Relaxed point defects in Y2GaSi (P21/m)

Each is one defect in a periodic cell, named by the atoms that it adds and removes. Nearby atoms may have rearranged, and its site needn't be the most stable one. Unless it was free, the lattice is the bulk crystal's, which may come from another functional.

One Y vacancy (Ga12Si12Y23, net moment 0.7 μB), relaxed in r2SCAN:
47
Lattice="-2.5643 -3.9474 7.9905 2.5643 -7.8948 -7.9905 9.0001 -7.8948 7.9813" pbc="T T T"
Y 2.631 -6.913 -4.601
Ga 2.829 -8.871 -2.275
Si 1.345 -10.846 -1.698
Si 7.132 -10.839 -1.699
Si 1.333 -6.908 -1.737
Si 1.354 -2.973 -1.706
Y 10.095 -14.794 -0.557
Y 4.29 -10.897 -0.53
Y 7.254 -12.82 0.546
Y 1.543 -8.846 0.519
Y 1.542 -4.966 0.528
Si 4.413 -12.83 1.719
Si 4.396 -8.902 1.719
Ga 8.716 -14.814 2.257
Ga 2.937 -10.856 2.34
Ga 8.737 -10.839 2.267
Ga 2.996 -6.916 2.316
Ga 2.942 -2.951 2.328
Y 5.882 -14.828 3.403
Y 5.895 -10.839 3.397
Y 0.124 -6.924 3.4
Y 5.879 -6.9 3.443
Y 0.092 -2.943 3.417
Y 8.898 -12.839 4.542
Y 8.891 -16.774 4.557
Y 3.114 -12.806 4.626
Y 3.127 -8.907 4.616
Y 3.114 -4.934 4.585
Ga 6.034 -16.774 5.706
Ga 6.083 -12.843 5.673
Ga 0.267 -8.894 5.709
Ga 6.079 -8.872 5.686
Ga 0.254 -4.935 5.694
Si 4.674 -10.858 6.248
Si 4.568 -6.925 6.305
Y 7.55 -14.805 7.429
Y 7.537 -10.865 7.431
Y 1.729 -6.868 7.455
Y 4.658 -12.806 8.499
Y 4.648 -8.917 8.5
Y -1.102 -4.939 8.536
Si 7.646 -16.774 9.667
Si 7.664 -12.829 9.669
Si 1.822 -8.863 9.708
Si 7.632 -8.886 9.666
Ga 6.143 -10.863 10.254
Y 6.342 -12.822 12.55

One Ga vacancy (Ga11Si12Y24, net moment 1.6 μB), relaxed in r2SCAN:
47
Lattice="-2.5643 -3.9474 7.9905 2.5643 -7.8948 -7.9905 9.0001 -7.8948 7.9813" pbc="T T T"
Y 2.616 -6.916 -4.547
Ga 2.826 -8.893 -2.279
Si 7.116 -10.85 -1.71
Si 1.343 -6.914 -1.677
Si 1.341 -2.951 -1.676
Si 1.36 -10.857 -1.623
Y 4.308 -6.907 -0.568
Y 10.093 -14.805 -0.539
Y 4.309 -10.854 -0.479
Y 7.247 -12.832 0.545
Y 1.491 -8.861 0.611
Y 1.458 -4.933 0.556
Si 4.452 -12.881 1.68
Si 4.45 -8.827 1.676
Ga 8.725 -14.809 2.296
Ga 8.713 -10.85 2.297
Ga 2.965 -6.874 2.282
Ga 2.966 -2.994 2.286
Y 5.83 -10.852 3.345
Y 5.881 -14.807 3.405
Y 0.089 -6.907 3.428
Y 5.885 -6.907 3.401
Y 0.095 -2.954 3.433
Y 3.093 -12.858 4.527
Y 3.092 -8.852 4.515
Y 8.892 -16.786 4.588
Y 8.882 -12.825 4.572
Y 3.107 -4.935 4.583
Ga 6.037 -16.778 5.692
Ga 6.035 -12.821 5.675
Ga 0.249 -8.878 5.701
Ga 6.046 -8.887 5.673
Ga 0.263 -4.926 5.716
Si 4.538 -10.851 6.225
Si 4.566 -6.916 6.279
Y 7.513 -14.799 7.442
Y 7.514 -10.856 7.433
Y 1.741 -6.911 7.439
Y 4.679 -12.819 8.521
Y 4.703 -8.888 8.513
Y -1.069 -4.952 8.602
Si 7.636 -16.77 9.695
Si 7.637 -12.827 9.689
Si 1.84 -8.883 9.686
Si 7.644 -8.89 9.69
Ga 6.161 -10.855 10.279
Y 6.331 -12.823 12.569

One Si vacancy (Ga12Si11Y24, net moment 0.6 μB), relaxed in r2SCAN:
47
Lattice="-2.5643 -3.9474 7.9905 2.5643 -7.8948 -7.9905 9.0001 -7.8948 7.9813" pbc="T T T"
Y 2.68 -6.906 -4.556
Ga 2.824 -8.914 -2.296
Si 1.349 -10.866 -1.694
Si 7.129 -10.859 -1.695
Si 1.347 -2.949 -1.695
Y 4.3 -10.852 -0.55
Y 4.293 -6.904 -0.581
Y 10.083 -14.789 -0.548
Y 1.47 -8.91 0.537
Y 1.471 -4.903 0.533
Y 7.251 -12.837 0.561
Si 4.427 -12.832 1.693
Si 4.433 -8.881 1.689
Ga 2.94 -6.903 2.245
Ga 8.744 -14.806 2.343
Ga 2.947 -10.858 2.289
Ga 8.72 -10.854 2.295
Ga 2.954 -2.962 2.293
Y 5.883 -14.806 3.422
Y 5.873 -10.855 3.421
Y 0.103 -6.91 3.398
Y 5.872 -6.904 3.415
Y 0.098 -2.961 3.413
Y 8.907 -16.806 4.583
Y 3.101 -12.832 4.577
Y 8.903 -12.795 4.58
Y 3.102 -8.873 4.566
Y 3.11 -4.94 4.562
Ga 6.04 -16.781 5.703
Ga 6.039 -12.826 5.703
Ga 6.043 -8.878 5.694
Ga 0.257 -8.847 5.69
Ga 0.259 -4.937 5.692
Si 4.561 -10.851 6.298
Si 4.563 -6.908 6.291
Y 7.514 -10.861 7.437
Y 1.738 -6.916 7.437
Y 7.462 -14.809 7.462
Y 4.679 -12.825 8.539
Y 4.694 -8.877 8.544
Y -1.096 -4.935 8.539
Si 7.641 -16.782 9.678
Si 7.632 -12.823 9.683
Si 1.872 -8.879 9.679
Si 7.646 -8.882 9.677
Ga 6.16 -10.852 10.287
Y 6.326 -12.829 12.564
